Relaxed crystal structures

NiS2O7 (C2), relaxed in r2SCAN+U:
{"group": "C2", "cell": {"a": 6.608, "b": 7.993, "c": 4.549, "beta": 102.07}, "sites": [["Ni", "2a", 0, 0.336, 0], ["S", "4c", 0.1995, -0.0135, 0.4123], ["O", "2b", 0, 0.8944, 0.5], ["O", "4c", 0.1323, 0.1459, 0.2799], ["O", "4c", 0.2531, 0.8633, 0.2083], ["O", "4c", 0.347, 0.0063, 0.6956]]}

NiP2O6 (P-31m), relaxed in r2SCAN+U:
{"group": "P-31m", "cell": {"a": 4.475, "c": 4.415}, "sites": [["Ni", "1a", 0, 0, 0], ["P", "2d", "1/3", "2/3", 0.5], ["O", "6k", 0.371, 0, 0.2878]]}

NiP2O5F2 (C2), relaxed in r2SCAN+U:
{"group": "C2", "cell": {"a": 6.717, "b": 8.139, "c": 4.806, "beta": 96.31}, "sites": [["Ni", "2a", 0, 0.33, 0], ["P", "4c", 0.1859, 1.0104, 0.3742], ["O", "2b", 0, 0.9275, 0.5], ["O", "4c", 0.1393, 0.1781, 0.2689], ["O", "4c", 0.2683, 0.8862, 0.1935], ["F", "4c", 0.333, 0.0314, 0.649]]}
